Relaxed structures from a DFT study of these cases:
- W (Im-3m)
- pseudomorphic W on bare ZrN(100)

They can include metastable forms and reference structures, such as a clean host or a free molecule. Learned potentials proposed many of the starting structures, and made any amorphous part.

Whole layers (N8WZr8, net moment 1.5 μB), relaxed in r2SCAN+rVV10 with the first 4 atoms held:
17
Lattice="2.693 -1.7953 0 1.7953 2.693 0 0 0 38.1" pbc="T T F"
Zr 0 0 2
N 2.244 0.449 2
N 0 0 4.289
Zr 2.244 0.449 4.289
Zr 0 0 6.579
N 2.244 0.449 6.588
N 0 0 8.867
Zr 2.244 0.449 8.875
N 2.244 0.449 11.145
Zr 0 0 11.173
Zr 2.244 0.449 13.425
N 0 0 13.472
Zr 0 0 15.748
N 2.244 0.449 15.744
N 0 0 17.945
Zr 2.244 0.449 18.092
W 0 0 19.95

Whole layers (N8WZr8), relaxed in r2SCAN+rVV10 with the first 4 atoms held:
17
Lattice="2.693 -1.7953 0 1.7953 2.693 0 0 0 38.1" pbc="T T F"
Zr 0 0 2
N 2.244 0.449 2
N 0 0 4.289
Zr 2.244 0.449 4.289
Zr 0 0 6.572
N 2.244 0.449 6.593
N 0 0 8.859
Zr 2.244 0.449 8.88
N 2.244 0.449 11.142
Zr 0 0 11.17
Zr 2.244 0.449 13.42
N 0 0 13.498
N 2.244 0.449 15.733
Zr 0 0 15.852
N 0 0 17.959
Zr 2.244 0.449 18.48
W 2.244 0.449 21.132

Whole layers (N8WZr8), relaxed in r2SCAN+rVV10 with the first 4 atoms held:
17
Lattice="2.693 -1.7953 0 1.7953 2.693 0 0 0 38.1" pbc="T T F"
Zr 0 0 2
N 2.244 0.449 2
N 0 0 4.289
Zr 2.244 0.449 4.289
Zr 0 0 6.577
N 2.244 0.449 6.593
N 0 0 8.835
Zr 2.244 0.449 8.896
Zr 0 0 11.122
N 2.244 0.449 11.184
Zr 2.244 0.449 13.446
N 0 0 13.461
N 2.244 0.449 15.656
Zr 0 0 15.758
Zr 2.244 0.449 17.969
N 0 0 18.499
W 1.347 -0.898 20.076

Whole layers (N8WZr8), relaxed in PBEsol with the first 4 atoms held:
17
Lattice="2.693 -1.7953 0 1.7953 2.693 0 0 0 38.1" pbc="T T F"
Zr 0 0 2
N 2.244 0.449 2
N 0 0 4.289
Zr 2.244 0.449 4.289
Zr 0 0 6.557
N 2.244 0.449 6.566
N 0 0 8.821
Zr 2.244 0.449 8.84
Zr 0 0 11.104
N 2.244 0.449 11.096
N 0 0 13.388
Zr 2.244 0.449 13.353
N 2.244 0.449 15.64
Zr 0 0 15.658
N 0 0 17.852
Zr 2.244 0.449 17.923
W 0 0 19.823

Whole layers (N8WZr8), relaxed in rev-vdW-DF2 with the first 4 atoms held:
17
Lattice="2.693 -1.7953 0 1.7953 2.693 0 0 0 38.1" pbc="T T F"
Zr 0 0 2
N 2.244 0.449 2
N 0 0 4.289
Zr 2.244 0.449 4.289
Zr 0 0 6.581
N 2.244 0.449 6.59
N 0 0 8.867
Zr 2.244 0.449 8.881
Zr 0 0 11.171
N 2.244 0.449 11.156
Zr 2.244 0.449 13.435
N 0 0 13.472
N 2.244 0.449 15.746
Zr 0 0 15.758
N 0 0 17.967
Zr 2.244 0.449 18.06
W 0 0 19.974

Whole layers (N8WZr8, net moment 0.5 μB), relaxed in RPBE with the first 4 atoms held:
17
Lattice="2.693 -1.7953 0 1.7953 2.693 0 0 0 38.1" pbc="T T F"
Zr 0 0 2
N 2.244 0.449 2
N 0 0 4.289
Zr 2.244 0.449 4.289
Zr 0 0 6.617
N 2.244 0.449 6.622
N 0 0 8.931
Zr 2.244 0.449 8.94
N 2.244 0.449 11.244
Zr 0 0 11.264
N 0 0 13.592
Zr 2.244 0.449 13.552
Zr 0 0 15.904
N 2.244 0.449 15.896
N 0 0 18.14
Zr 2.244 0.449 18.244
W 0 0 20.172

Whole layers (N8W2Zr8, net moment 0.1 μB), relaxed in r2SCAN+rVV10 with the first 4 atoms held:
18
Lattice="2.693 -1.7953 0 1.7953 2.693 0 0 0 38.1" pbc="T T F"
Zr 0 0 2
N 2.244 0.449 2
N 0 0 4.289
Zr 2.244 0.449 4.289
Zr 0 0 6.587
N 2.244 0.449 6.583
N 0 0 8.872
Zr 2.244 0.449 8.873
Zr 0 0 11.171
N 2.244 0.449 11.154
Zr 2.244 0.449 13.441
N 0 0 13.457
Zr 0 0 15.729
N 2.244 0.449 15.773
N 0 0 17.946
Zr 2.244 0.449 18.109
W 0 0 20.093
W 2.244 0.449 21.344

Whole layers (N8W2Zr8), relaxed in r2SCAN+rVV10 with the first 4 atoms held:
18
Lattice="2.693 -1.7953 0 1.7953 2.693 0 0 0 38.1" pbc="T T F"
Zr 0 0 2
N 2.244 0.449 2
N 0 0 4.289
Zr 2.244 0.449 4.289
Zr 0 0.001 6.585
N 2.245 0.449 6.585
N 0.001 0.001 8.856
Zr 2.245 0.45 8.879
Zr 0.001 0.002 11.146
N 2.246 0.451 11.176
N 0.002 0.003 13.426
Zr 2.246 0.452 13.457
Zr 0.003 0.004 15.727
N 2.247 0.453 15.792
N 0.003 0.004 17.972
Zr 2.248 0.454 18.054
W 1.355 -0.885 20.733
W 0.906 1.359 21.859

Whole layers (N8W2Zr8), relaxed in PBEsol with the first 4 atoms held:
18
Lattice="2.693 -1.7953 0 1.7953 2.693 0 0 0 38.1" pbc="T T F"
Zr 0 0 2
N 2.244 0.449 2
N 0 0 4.289
Zr 2.244 0.449 4.289
Zr 0 0 6.566
N 2.244 0.449 6.561
N 0 0 8.83
Zr 2.244 0.449 8.835
Zr 0 0 11.109
N 2.244 0.449 11.101
N 0 0 13.38
Zr 2.244 0.449 13.37
Zr 0 0 15.639
N 2.244 0.449 15.673
N 0 0 17.85
Zr 2.244 0.449 17.966
W 0 0 19.962
W 2.244 0.449 21.2

Whole layers (N8W2Zr8), relaxed in rev-vdW-DF2 with the first 4 atoms held:
18
Lattice="2.693 -1.7953 0 1.7953 2.693 0 0 0 38.1" pbc="T T F"
Zr 0 0 2
N 2.244 0.449 2
N 0 0 4.289
Zr 2.244 0.449 4.289
Zr 0 0 6.586
N 2.244 0.449 6.583
N 0 0 8.87
Zr 2.244 0.449 8.872
Zr 0 0 11.167
N 2.244 0.449 11.154
Zr 2.244 0.449 13.44
N 0 0 13.455
Zr 0 0 15.728
N 2.244 0.449 15.768
N 0 0 17.95
Zr 2.244 0.449 18.091
W 0 0 20.092
W 2.244 0.449 21.359

Whole layers (N8W2Zr8), relaxed in RPBE with the first 4 atoms held:
18
Lattice="2.693 -1.7953 0 1.7953 2.693 0 0 0 38.1" pbc="T T F"
Zr 0 0 2
N 2.244 0.449 2
N 0 0 4.289
Zr 2.244 0.449 4.289
Zr 0 0 6.622
N 2.244 0.449 6.617
N 0 0 8.936
Zr 2.244 0.449 8.935
N 2.244 0.449 11.248
Zr 0 0 11.264
N 0 0 13.58
Zr 2.244 0.449 13.564
Zr 0 0 15.882
N 2.244 0.449 15.926
N 0 0 18.13
Zr 2.244 0.449 18.291
W 0 0 20.306
W 2.244 0.449 21.603

Whole layers (N8W3Zr8, net moment 0.7 μB), relaxed in r2SCAN+rVV10 with the first 4 atoms held:
19
Lattice="2.693 -1.7953 0 1.7953 2.693 0 0 0 38.1" pbc="T T F"
Zr 0 0 2
N 2.244 0.449 2
N 0 0 4.289
Zr 2.244 0.449 4.289
Zr 2.693 -1.795 6.58
N 2.244 0.449 6.587
N 2.692 -1.795 8.87
Zr 2.243 0.449 8.874
N 2.243 0.45 11.141
Zr 2.692 -1.794 11.178
Zr 2.242 0.45 13.42
N 2.691 -1.794 13.477
Zr 2.69 -1.794 15.744
N 2.242 0.45 15.761
N 2.69 -1.793 17.937
Zr 2.241 0.451 18.139
W 2.69 -1.793 20.058
W 2.241 0.451 21.548
W 2.689 -1.793 22.926

Whole layers (N8W3Zr8), relaxed in PBEsol with the first 4 atoms held:
19
Lattice="2.693 -1.7953 0 1.7953 2.693 0 0 0 38.1" pbc="T T F"
Zr 0 0 2
N 2.244 0.449 2
N 0 0 4.289
Zr 2.244 0.449 4.289
Zr 0 0 6.56
N 2.244 0.449 6.564
N 0 0 8.826
Zr 2.244 0.449 8.837
Zr 0 0 11.11
N 2.244 0.449 11.092
N 0 0 13.391
Zr 2.244 0.449 13.35
Zr 0 0.001 15.65
N 2.245 0.449 15.662
N 0.001 0.001 17.84
Zr 2.245 0.45 17.987
W 0.001 0.001 19.925
W 2.245 0.45 21.408
W 0.001 0.001 22.773

Whole layers (N8W3Zr8), relaxed in rev-vdW-DF2 with the first 4 atoms held:
19
Lattice="2.693 -1.7953 0 1.7953 2.693 0 0 0 38.1" pbc="T T F"
Zr 0 0 2
N 2.244 0.449 2
N 0 0 4.289
Zr 2.244 0.449 4.289
Zr 0 0 6.583
N 2.244 0.449 6.587
N 0.001 0.001 8.871
Zr 2.245 0.449 8.877
Zr 0.001 0.001 11.176
N 2.245 0.45 11.151
Zr 2.245 0.45 13.43
N 0.001 0.001 13.475
Zr 0.001 0.002 15.749
N 2.245 0.45 15.766
N 0.001 0.002 17.953
Zr 2.246 0.451 18.123
W 0.002 0.002 20.067
W 2.246 0.451 21.567
W 0.002 0.002 22.959

Whole layers (N8W3Zr8), relaxed in RPBE with the first 4 atoms held:
19
Lattice="2.693 -1.7953 0 1.7953 2.693 0 0 0 38.1" pbc="T T F"
Zr 0 0 2
N 2.244 0.449 2
N 0 0 4.289
Zr 2.244 0.449 4.289
Zr 0 0 6.618
N 2.244 0.449 6.62
Zr 2.244 0.448 8.937
N 1.795 2.692 8.934
N 2.244 0.448 11.239
Zr 1.795 2.692 11.269
Zr 2.244 0.448 13.547
N 1.795 2.692 13.595
N 2.244 0.448 15.917
Zr 1.795 2.692 15.897
N 1.794 2.691 18.126
Zr 2.243 0.447 18.315
W 1.794 2.691 20.27
W 2.243 0.447 21.794
W 1.794 2.691 23.214
